Relaxed structures from a DFT study of an O vacancy near the interface of SiO2 on the polar faces of GaN

They can include metastable forms and reference structures, such as a clean host or a free molecule. Learned potentials proposed many of the starting structures, and made any amorphous part.

A periodic cell (Ga79H6N75O72Si33, charge -2), relaxed in HSE06:
265
Lattice="11.4786 0 0 -0.4415 11.4701 0 0.483 -0.349 25.1699" pbc="T T T"
N 2.316 8.885 0.436
N 8.472 7.244 0.511
N 4.61 11.154 0.609
N 9.396 4.22 0.696
N 6.263 4.916 0.738
N 3.238 5.769 0.718
N 0.131 6.515 0.725
N 5.426 8.053 0.694
N 1.907 0.497 0.846
N 1.026 3.505 0.849
N 10.726 9.604 0.824
N 7.736 10.393 0.844
N 10.329 1.224 0.901
N 7.215 1.961 0.893
N 4.13 2.757 0.961
Ga 4.087 9.388 1.232
Ga 8.03 5.47 1.275
Ga 1.895 7.1 1.277
Ga 10.271 7.776 1.27
Ga 7.215 8.587 1.34
Ga 1.044 10.126 1.33
Ga 6.776 0.153 1.402
Ga 3.735 0.921 1.368
Ga 8.995 2.469 1.444
Ga 2.781 4.029 1.442
Ga 11.137 4.774 1.377
Ga 5.016 6.239 1.377
Ga 0.579 1.74 1.504
Ga 5.899 3.223 1.528
Ga 9.471 10.927 1.501
N 1.918 7.089 3.243
N 10.271 7.818 3.243
N 4.111 9.357 3.216
N 6.777 0.16 3.346
N 3.7 0.927 3.328
N 11.166 4.763 3.32
N 8.083 5.535 3.251
N 5.011 6.296 3.306
N 7.214 8.576 3.279
N 1.041 10.11 3.277
N 0.604 1.717 3.411
N 8.977 2.476 3.381
N 5.897 3.229 3.43
N 2.79 4.018 3.363
N 9.44 10.886 3.411
Ga 0.14 6.565 3.916
Ga 5.437 8.09 3.933
Ga 2.368 8.858 3.943
Ga 1.931 0.417 3.98
Ga 10.312 1.209 4.04
Ga 7.221 1.941 4.025
Ga 4.112 2.718 4.005
Ga 1.021 3.511 4.007
Ga 9.396 4.275 3.979
Ga 6.341 5.036 3.989
Ga 3.238 5.814 3.951
Ga 8.53 7.299 3.953
Ga 10.762 9.584 3.966
Ga 7.663 10.356 3.99
Ga 4.568 11.119 3.972
N 1.919 0.42 5.912
N 7.218 1.954 5.946
N 4.117 2.731 5.932
N 1.025 3.502 5.92
N 9.397 4.275 5.913
N 6.339 5.041 5.921
N 3.259 5.812 5.879
N 0.152 6.57 5.869
N 8.536 7.313 5.901
N 5.458 8.092 5.888
N 2.376 8.872 5.887
N 10.771 9.602 5.9
N 7.672 10.361 5.927
N 4.577 11.127 5.915
N 10.319 1.202 5.962
Ga 2.788 4.034 6.543
Ga 11.175 4.776 6.539
Ga 1.932 7.081 6.512
Ga 6.791 0.166 6.581
Ga 3.677 0.932 6.56
Ga 0.62 1.71 6.601
Ga 8.987 2.478 6.583
Ga 5.898 3.251 6.566
Ga 8.089 5.543 6.612
Ga 5.018 6.312 6.574
Ga 10.299 7.841 6.562
Ga 7.222 8.588 6.588
Ga 4.14 9.35 6.581
Ga 1.037 10.124 6.603
Ga 9.449 10.871 6.589
N 1.957 7.089 8.426
N 6.807 0.173 8.511
N 3.678 0.942 8.481
N 0.647 1.713 8.522
N 8.986 2.472 8.497
N 5.9 3.262 8.496
N 2.782 4.056 8.45
N 11.168 4.773 8.455
N 5.036 6.312 8.517
N 10.292 7.855 8.5
N 7.235 8.595 8.535
N 4.16 9.35 8.535
N 9.472 10.868 8.513
N 8.074 5.54 8.562
N 1.037 10.13 8.552
Ga 4.092 2.763 9.046
Ga 0.184 6.568 9.017
Ga 4.582 11.18 9.115
Ga 10.35 1.203 9.175
Ga 7.221 1.972 9.152
Ga 1.03 3.515 9.181
Ga 9.422 4.243 9.156
Ga 6.302 5.018 9.246
Ga 3.254 5.811 9.156
Ga 8.549 7.321 9.21
Ga 5.498 8.065 9.211
Ga 2.36 8.844 9.152
Ga 7.722 10.388 9.209
Ga 1.936 0.446 9.284
Ga 10.763 9.616 9.27
N 4.042 2.796 10.918
N 0.237 6.606 10.879
N 10.345 1.212 11.03
N 7.17 1.977 11.084
N 1.009 3.604 11.086
N 9.403 4.228 11.084
N 3.289 5.836 11.058
N 2.424 8.831 11.094
N 7.763 10.393 11.12
N 4.589 11.194 11.06
N 2.014 0.404 11.241
N 8.546 7.3 11.183
N 5.517 8.082 11.218
N 6.254 4.99 11.251
N 10.801 9.563 11.278
Ga 4.179 9.4 11.451
Ga 11.174 4.88 11.594
Ga 6.839 0.175 11.713
Ga 3.758 1.071 11.698
Ga 9.006 2.404 11.707
Ga 5.76 3.132 11.691
Ga 2.762 4.059 11.734
Ga 10.379 7.687 11.658
Ga 8.068 5.469 11.76
Ga 1.936 7.036 11.759
Ga 4.941 6.306 11.948
Ga 7.304 8.665 11.873
Ga 1.13 10.097 11.882
Ga 9.552 11.005 11.977
Ga 0.577 1.806 12.206
O 10.681 5.997 13.085
O 4.881 2.001 13.166
H 2.908 4.046 13.259
H 1.748 6.886 13.27
O 8.727 1.885 13.443
O 6.055 11.12 13.397
O 8.201 5.298 13.554
O 1.353 9.644 13.645
O 7.382 8.866 13.696
O 4.731 6.39 13.787
Si 9.594 0.696 14.133
Si 9.641 5.484 14.223
Si 6.927 10.243 14.421
Si 4.913 2.344 14.762
O 6.008 3.56 14.861
O 10.103 4.104 14.905
Si 2.26 9.413 14.932
O 3.061 8.009 15.014
O 3.384 10.592 14.959
O 8.207 11.105 14.968
Si 3.855 6.603 15.12
O 10.521 1.46 15.281
O 3.475 2.831 15.308
O 2.757 5.395 15.313
O 9.642 6.681 15.326
O 0.932 3.339 15.65
O 5.362 1.1 15.689
O 5.895 10.059 15.68
Si 10.841 2.969 15.781
Si 2.421 3.913 15.878
Si 4.606 10.996 15.94
O 7.336 5.726 16.05
Si 6.731 4.205 16.15
O 1.399 9.516 16.289
Si 8.494 6.823 16.428
O 4.731 6.662 16.541
O 8.123 8.394 16.633
O 7.837 3.166 16.68
O 10.382 9.822 16.862
O 10.302 3.093 17.346
O 5.583 4.319 17.296
O 2.547 4.014 17.475
Si 0.38 9.552 17.497
Si 8.9 9.555 17.462
O 4.127 10.769 17.474
O 7.933 10.826 17.696
Si 5.224 5.805 17.842
O 9.073 6.391 17.877
Si 8.799 3.047 17.976
O 0.444 8.141 18.319
O 0.8 10.763 18.513
O 6.559 6.265 18.706
O 8.507 1.694 18.802
Si 2.665 4.775 18.867
O 4.011 5.685 18.904
Si 4.773 -0.223 18.996
Si 7.897 0.216 18.987
O 8.393 4.23 19.032
Si 8.109 5.829 19.045
O 9.273 9.11 18.986
O 1.395 5.745 19.134
O 6.31 0.225 19.167
O 3.884 1.109 19.258
Si 0.935 7.233 19.565
O 2.756 3.578 19.936
O 3.919 10.01 19.988
Si 1.093 -0.222 20.054
O 2.23 7.942 20.223
O 1.577 1.298 20.341
Si 3.036 2.036 20.283
Si 9.333 10.018 20.326
O 8.042 10.98 20.333
O 8.575 6.471 20.453
O 10.587 11.029 20.459
O 11.19 7.057 20.637
Si 2.789 9.295 20.913
O 1.549 10.323 21.02
Si 9.72 7.276 21.269
O 9.403 8.857 21.431
O 3.927 2.166 21.627
O 5.339 0.05 22.351
O 3.213 8.889 22.432
Si 4.822 1.498 22.78
O 9.63 6.739 22.818
O 5.725 8.989 23.418
O 6.038 2.279 23.516
O 4.935 4.518 23.499
O 11.071 4.628 23.541
O 1.114 7.683 23.54
O 9.818 2.262 23.608
O 8.371 4.415 23.63
O 2.346 5.088 23.562
O 1.135 1.197 23.732
O 6.981 6.596 23.665
O 7.8 -0.225 23.804
O 4.29 6.946 23.815
Si 2.303 8.717 23.784
O 8.332 8.666 23.83
Ga 5.612 10.731 23.795
O 9.917 10.678 23.819
O 3.703 1.091 23.945
Ga 0.776 5.926 23.944
O 1.707 10.235 23.857
Si 9.807 3.796 24.048
Ga 6.611 4.027 23.962
Si 8.533 7.082 23.95
Ga 10.871 0.915 24.107
Si 3.793 5.419 24.099
Si 5.748 7.593 24.102
Si 2.336 0.309 24.265
Si 8.457 10.197 24.251
H 7.676 1.572 25.039
H 1.517 3.104 24.998
H 11.154 9.369 24.979
H 4.682 2.419 25.117

A periodic cell (Ga158H12N150O145Si66, charge +2), relaxed in HSE06:
531
Lattice="11.0371 11.4701 0 -11.9201 11.4701 0 0.483 -0.349 25.1699" pbc="T T T"
N -9.173 8.86 0.446
N -3.019 7.219 0.518
N 2.303 8.861 0.452
N -3.462 18.683 0.515
N -6.882 11.129 0.621
N 4.593 11.125 0.617
N -2.095 4.195 0.705
N 3.225 5.744 0.726
N 0.12 6.493 0.729
N -6.066 8.025 0.699
N 5.411 8.022 0.699
N -2.538 15.664 0.721
N 5.807 16.361 0.748
N 2.783 17.212 0.723
N -0.321 17.959 0.732
N -0.769 9.578 0.846
N -5.672 16.36 0.76
N -1.21 21.044 0.831
N -1.165 1.2 0.911
N 1.012 3.48 0.856
N -3.757 10.366 0.87
N 7.72 10.361 0.856
N -10.029 11.941 0.856
N 1.448 11.941 0.866
N -1.607 12.67 0.931
N -4.721 13.407 0.923
N 6.756 13.405 0.903
N 0.566 14.947 0.869
N -7.807 14.202 0.977
N 3.668 14.2 0.977
Ga -7.406 9.362 1.22
Ga 4.074 9.359 1.222
Ga -3.464 5.443 1.26
Ga 1.883 7.073 1.268
Ga -1.223 7.747 1.259
Ga -4.28 8.559 1.331
Ga 7.199 8.556 1.327
Ga -10.45 10.1 1.316
Ga 1.031 10.099 1.327
Ga -3.907 16.914 1.271
Ga 1.441 18.544 1.265
Ga -1.666 19.217 1.254
Ga -2.501 2.443 1.434
Ga 2.765 4.005 1.439
Ga -0.354 4.75 1.363
Ga 4.998 6.213 1.377
Ga -5.163 11.596 1.402
Ga 6.318 11.594 1.387
Ga -8.202 12.365 1.357
Ga 3.278 12.362 1.359
Ga 2.322 15.476 1.44
Ga -0.797 16.22 1.375
Ga 4.558 17.683 1.368
Ga 0.563 1.714 1.497
Ga -2.024 10.901 1.511
Ga 9.455 10.9 1.492
Ga 0.122 13.182 1.515
Ga -2.942 13.914 1.454
Ga -6.041 14.667 1.538
Ga 5.44 14.666 1.522
N -7.389 9.328 3.223
N 4.092 9.324 3.226
N 1.456 18.527 3.25
N -1.672 19.254 3.246
N -0.331 4.732 3.323
N -3.419 5.504 3.254
N -6.492 6.265 3.311
N 4.987 6.263 3.32
N 1.9 7.054 3.255
N -1.226 7.786 3.254
N -4.288 8.547 3.29
N 7.19 8.541 3.282
N -10.458 10.079 3.282
N 1.021 10.079 3.298
N 6.311 11.598 3.348
N -8.243 12.371 3.34
N 3.235 12.366 3.343
N -0.776 16.2 3.339
N -3.861 16.971 3.268
N 0.583 1.687 3.42
N -2.527 2.447 3.389
N 2.768 3.986 3.375
N -2.06 10.855 3.441
N 9.417 10.854 3.417
N -5.167 11.601 3.369
N 0.139 13.155 3.442
N -2.965 13.914 3.412
N 5.429 14.67 3.437
N 2.322 15.456 3.378
N -6.05 14.669 3.454
Ga 3.217 5.778 3.946
Ga 0.123 6.529 3.898
Ga -2.971 7.265 3.928
Ga -6.069 8.058 3.912
Ga 5.415 8.056 3.92
Ga -9.132 8.826 3.924
Ga 2.352 8.821 3.927
Ga 2.775 17.253 3.935
Ga -0.322 18.006 3.895
Ga -3.414 18.738 3.934
Ga -1.179 21.02 3.939
Ga -1.191 1.178 4.015
Ga 1 3.482 3.992
Ga -2.103 4.248 3.955
Ga -5.161 5.005 3.968
Ga -0.737 9.547 3.953
Ga -3.842 10.323 3.979
Ga 7.637 10.321 3.963
Ga -6.939 11.087 3.957
Ga 4.547 11.084 3.954
Ga -10.011 11.856 3.958
Ga 1.471 11.856 3.971
Ga -1.631 12.648 4.04
Ga -4.727 13.382 4.021
Ga 6.751 13.378 4.001
Ga -7.837 14.158 4.003
Ga 3.646 14.158 3.99
Ga 0.558 14.952 4.004
Ga -2.549 15.717 3.972
Ga -5.605 16.477 3.983
N 1.001 3.466 5.926
N -2.105 4.248 5.91
N -5.171 5.007 5.92
N 3.231 5.766 5.897
N 0.131 6.524 5.878
N -2.97 7.276 5.896
N -6.057 8.055 5.888
N 5.428 8.051 5.898
N -9.129 8.834 5.891
N 2.356 8.828 5.895
N -0.733 9.562 5.923
N 7.637 10.322 5.922
N -6.937 11.093 5.927
N 4.55 11.089 5.923
N -10.026 11.856 5.915
N 1.453 11.858 5.94
N 6.736 13.388 5.94
N 3.644 14.167 5.944
N 0.556 14.933 5.949
N -2.552 15.709 5.934
N -5.613 16.476 5.936
N 2.788 17.244 5.884
N -0.315 18.002 5.873
N -3.414 18.746 5.903
N -1.173 21.031 5.895
N -3.838 10.328 5.952
N -1.629 12.633 6.007
N 9.846 12.637 5.965
N -4.735 13.394 5.968
N -7.838 14.167 5.959
Ga 2.751 3.997 6.549
Ga -0.329 4.731 6.52
Ga 1.91 7.037 6.498
Ga -1.207 7.782 6.521
Ga -4.294 8.535 6.542
Ga 9.415 10.824 6.531
Ga -8.274 12.368 6.547
Ga 3.226 12.368 6.535
Ga 8.501 13.925 6.524
Ga 5.426 14.69 6.539
Ga 2.327 15.474 6.524
Ga -0.776 16.219 6.511
Ga 1.464 18.514 6.489
Ga -1.651 19.269 6.526
Ga 0.594 1.676 6.553
Ga -3.423 5.507 6.578
Ga 4.985 6.274 6.567
Ga 7.191 8.549 6.561
Ga -7.37 9.313 6.561
Ga 4.119 9.312 6.564
Ga 1.026 10.076 6.556
Ga -2.061 10.823 6.558
Ga -5.176 11.608 6.553
Ga 6.321 11.6 6.553
Ga 0.155 13.145 6.577
Ga -2.973 13.921 6.563
Ga -6.062 14.693 6.555
Ga -3.867 16.984 6.592
Ga 4.545 17.744 6.551
Ga 0.572 21.556 6.559
N 1.931 7.042 8.432
N 1.486 18.516 8.423
N 0.606 1.669 8.514
N 2.721 4.008 8.495
N -0.335 4.711 8.468
N -3.442 5.506 8.548
N 4.993 6.268 8.536
N -1.214 7.786 8.486
N -4.288 8.533 8.511
N 7.202 8.553 8.532
N -7.353 9.313 8.548
N 4.134 9.313 8.547
N 1.029 10.081 8.548
N 9.433 10.815 8.484
N -5.174 11.618 8.518
N 6.331 11.607 8.514
N -8.283 12.372 8.505
N 3.221 12.374 8.492
N -2.975 13.902 8.526
N 8.483 13.926 8.455
N -6.067 14.696 8.512
N 5.412 14.699 8.491
N 2.306 15.491 8.465
N -0.788 16.208 8.458
N 4.552 17.74 8.519
N -1.662 19.276 8.486
N 0.572 21.564 8.54
N -2.045 10.811 8.566
N 0.165 13.14 8.592
N -3.883 16.972 8.567
Ga 0.166 6.505 8.992
Ga 9.827 12.645 8.999
Ga 3.625 14.203 9.042
Ga -0.285 18.012 8.987
Ga -2.103 4.217 9.115
Ga 2.353 8.781 9.133
Ga -3.867 10.315 9.089
Ga -6.951 11.131 9.11
Ga 4.564 11.13 9.11
Ga -1.643 12.635 9.068
Ga -4.762 13.418 9.133
Ga 6.73 13.416 9.112
Ga -7.871 14.197 9.053
Ga 0.563 14.998 9.099
Ga -2.539 15.7 9.129
Ga 1.882 20.268 9.123
Ga 0.978 3.455 9.174
Ga 3.219 5.767 9.169
Ga -2.967 7.272 9.182
Ga -6.026 8.015 9.184
Ga 5.469 8.021 9.195
Ga -0.701 9.506 9.162
Ga 7.679 10.339 9.153
Ga 1.513 11.841 9.179
Ga -10.022 11.866 9.212
Ga -5.655 16.455 9.24
Ga 5.827 16.453 9.222
Ga 2.782 17.254 9.154
Ga -3.407 18.755 9.192
Ga -1.176 21.025 9.187
N 0.223 6.517 10.859
N 9.791 12.659 10.876
N -7.925 14.226 10.939
N 3.555 14.235 10.928
N -0.228 18.016 10.858
N -3.829 10.333 11.044
N -2.12 4.208 11.058
N 3.228 5.765 11.096
N 2.383 8.804 11.09
N 7.745 10.364 11.104
N -6.96 11.147 11.11
N 4.545 11.15 11.092
N -1.616 12.595 11.109
N -4.771 13.418 11.098
N 6.686 13.426 11.063
N 0.496 14.996 11.106
N -2.543 15.655 11.08
N 2.794 17.255 11.081
N 1.917 20.275 11.074
N 0.9 3.427 11.202
N -2.971 7.272 11.166
N -6.008 8.046 11.216
N 5.49 8.046 11.217
N 5.775 16.432 11.242
N -3.406 18.733 11.181
N -1.134 20.971 11.23
N -0.683 9.473 11.272
N -9.999 11.877 11.277
N 1.526 11.877 11.278
N -5.696 16.421 11.261
Ga -7.371 9.33 11.441
Ga -2.045 10.767 11.386
Ga 0.165 13.179 11.387
Ga 4.148 9.342 11.457
Ga -0.373 4.834 11.593
Ga 8.482 13.885 11.646
Ga -0.811 16.35 11.591
Ga -1.574 19.1 11.642
Ga 0.427 1.575 11.693
Ga -1.134 7.555 11.684
Ga 9.535 10.918 11.664
Ga -5.161 11.623 11.67
Ga 6.372 11.629 11.684
Ga -8.196 12.52 11.718
Ga 3.358 12.53 11.74
Ga -3 13.895 11.671
Ga -6.207 14.593 11.726
Ga 5.293 14.595 11.702
Ga 2.716 3.997 11.78
Ga -3.459 5.439 11.758
Ga 1.895 6.992 11.773
Ga 2.313 15.5 11.758
Ga -3.896 16.921 11.774
Ga 1.452 18.48 11.769
Ga -4.237 8.582 11.855
Ga 7.271 8.624 11.88
Ga 1.125 10.025 11.908
Ga 0.642 21.509 11.91
Ga 4.911 6.27 11.955
Ga 4.47 17.736 11.956
O -0.865 6.053 13.047
O -1.265 17.485 13.07
O 10.508 11.809 13.167
O -7.037 13.526 13.203
O 4.43 13.531 13.192
H 2.736 3.923 13.309
H 1.646 6.962 13.283
H 2.23 15.38 13.283
H 1.242 18.393 13.281
O 6.187 11.305 13.419
O -5.18 11.399 13.438
O 8.492 13.466 13.407
O -3.303 5.322 13.548
O -2.953 13.485 13.482
O -4.049 8.992 13.64
O -3.699 16.71 13.556
O 7.39 8.948 13.67
O -10.037 9.737 13.652
O 1.408 9.835 13.682
O 4.765 6.393 13.776
O 4.325 17.856 13.779
Si -1.887 5.587 14.243
Si 9.371 12.406 14.236
Si -2.3 17.049 14.252
Si -4.482 10.337 14.398
Si 7.059 10.367 14.387
O 8.483 11.131 14.719
Si -2.595 12.647 14.724
Si -6.979 13.893 14.809
Si 4.503 13.894 14.803
O 3.102 8.074 14.896
Si -9.141 9.476 14.947
O -3.065 11.158 14.89
O -5.843 15.071 14.893
O 5.596 15.105 14.882
O 2.695 19.541 14.921
O -1.337 4.263 14.955
Si 2.347 9.503 14.951
O -7.993 10.642 14.966
O 3.524 10.627 14.967
O -1.775 15.732 15.027
Si 3.89 6.673 15.105
Si 3.462 18.133 15.119
O 2.786 5.48 15.292
O -1.881 6.837 15.27
O -8.415 14.392 15.333
O 3.044 14.377 15.312
O 2.346 16.939 15.303
O -2.31 18.3 15.272
O -0.912 1.687 15.447
O 0.969 3.489 15.676
O -5.464 10.204 15.67
O 6.087 10.246 15.691
O -6.506 12.647 15.719
O 4.959 12.661 15.722
O -1.46 13.199 15.655
O 0.531 14.928 15.748
Si -0.6 3.205 15.928
Si 2.471 4.025 15.924
Si 2.056 15.486 15.945
O -4.122 5.835 16.028
Si -6.811 11.072 15.985
Si 4.722 11.074 15.976
O -4.542 17.287 16.018
Si -1.026 14.769 16.063
Si -5.142 15.774 16.177
Si 6.321 15.779 16.171
O 1.489 9.576 16.3
O 1.049 21.02 16.3
Si -2.978 6.938 16.443
Si -3.411 18.406 16.442
O -6.72 6.759 16.531
O 4.754 6.764 16.514
O -3.313 8.521 16.66
O 8.173 8.505 16.668
O -4.001 14.734 16.701
O 7.45 14.764 16.701
O -1.011 9.872 16.868
O -1.449 21.333 16.864
O -6.284 15.913 17.312
O 5.171 15.907 17.306
O -1.145 3.346 17.46
O 2.612 4.126 17.504
Si -2.483 9.637 17.512
Si 0.465 9.59 17.522
Si 8.996 9.643 17.5
O -7.266 10.806 17.5
O 4.231 10.806 17.488
O 2.195 15.592 17.521
Si 0.02 21.05 17.518
O -1.593 14.904 17.576
O -3.388 10.974 17.691
O 8.081 10.961 17.684
Si 5.247 5.939 17.843
O -2.378 6.471 17.864
Si 4.817 17.397 17.858
O -2.827 17.907 17.864
Si -2.671 3.197 18.044
Si -3.142 14.693 18.103
O 0.505 8.167 18.308
O 0.059 19.623 18.302
O -10.59 10.782 18.532
O 0.875 10.8 18.531
O -4.885 6.427 18.676
O 6.574 6.465 18.659
O -3.364 13.285 18.833
O 8.117 13.283 18.815
Si 2.73 4.861 18.918
O 4.048 5.811 18.908
Si 2.303 16.335 18.936
O 3.617 17.287 18.927
O -2.131 9.196 19.027
O 9.353 9.192 19.017
Si -7.061 11.285 19.039
Si 4.425 11.287 19.025
Si -3.929 11.779 19.014
Si 7.552 11.783 18.994
O -3.13 4.359 19.084
Si -3.354 5.965 19.061
O -5.515 11.732 19.148
O -3.664 15.842 19.108
Si -3.829 17.463 19.064
O 1.444 5.798 19.201
O 5.965 11.741 19.153
O 1.007 17.263 19.202
O -7.935 12.624 19.287
O 3.535 12.62 19.279
Si 0.977 7.295 19.598
Si 0.53 18.76 19.595
O 2.891 3.646 19.946
O -7.467 10.037 20.008
O 4.01 10.042 20.001
O 2.451 15.116 19.959
Si -10.739 11.322 20.061
Si 0.739 11.326 20.067
O 2.258 8.038 20.236
O 1.807 19.507 20.236
O 1.639 1.388 20.281
O 8.139 11.084 20.338
O 1.195 12.862 20.287
Si -8.806 13.563 20.293
Si 2.676 13.558 20.293
Si -2.059 10.103 20.377
Si 9.417 10.105 20.363
O -3.34 11.081 20.351
O -3.347 18.106 20.449
O -2.888 6.62 20.451
O -0.798 11.099 20.488
O 10.683 11.096 20.482
O -0.261 7.136 20.649
O -0.712 18.593 20.642
Si -8.626 9.362 20.94
Si 2.86 9.366 20.938
O 1.665 10.448 21.045
O -9.812 10.452 21.048
Si -1.722 7.36 21.298
Si -2.169 18.836 21.294
O -2.013 8.946 21.483
O -2.452 20.421 21.477
O -7.972 13.66 21.669
O 3.508 13.652 21.669
O -6.56 11.525 22.346
O 4.906 11.517 22.35
O -8.242 8.917 22.459
O 3.236 8.926 22.46
O -1.835 6.76 22.821
Si -7.093 12.958 22.81
Si 4.384 12.952 22.812
O -2.282 18.223 22.812
O -5.758 8.971 23.427
O 5.724 8.964 23.424
O 4.935 4.504 23.506
O -0.419 4.61 23.549
O 1.133 7.65 23.529
O 4.495 15.974 23.498
O 0.69 19.116 23.53
O -1.686 2.24 23.623
O -3.111 4.421 23.646
O 2.337 5.044 23.574
O -5.888 13.728 23.58
O -2.133 13.709 23.639
O 5.588 13.723 23.579
O -0.861 16.075 23.561
O 1.897 16.514 23.571
O 1.124 1.18 23.746
O -4.506 6.576 23.665
O 6.968 6.567 23.666
O -3.551 15.894 23.66
O 4.267 6.928 23.822
O 8.315 8.636 23.843
Si 2.301 8.701 23.786
Ga -5.872 10.713 23.79
Ga 5.604 10.704 23.786
O 9.909 10.653 23.845
O -4.128 11.231 23.838
O 7.348 11.223 23.826
O 0.679 12.655 23.761
O 3.831 18.397 23.822
Si 1.86 20.167 23.785
Ga 0.775 5.9 23.934
Si -2.954 7.059 23.948
O -3.166 8.645 23.851
O -9.812 10.199 23.882
O 1.664 10.203 23.888
O -1.568 10.656 23.858
Ga 0.334 17.366 23.938
Si -3.398 18.52 23.944
Si -1.681 3.777 24.049
O -8.219 12.51 23.957
O 3.255 12.513 23.962
Ga -5.314 15.485 23.973
Ga 6.166 15.481 23.962
Ga -0.622 0.895 24.103
Si 3.783 5.394 24.098
Si -5.742 7.569 24.098
Si 5.734 7.564 24.099
Ga -1.065 12.368 24.122
Si -2.124 15.246 24.065
Si 3.344 16.863 24.094
Si -3.033 10.174 24.271
Si 8.445 10.168 24.258
Si -9.6 11.748 24.266
Si 1.876 11.751 24.275
H 1.507 3.076 25.005
H -0.343 9.356 25.002
H 7.211 13.02 25.049
H 1.055 14.538 25.018
H -0.783 20.817 24.986
H -4.264 13.023 25.068
H -7.237 13.87 25.133
H 4.229 13.866 25.133
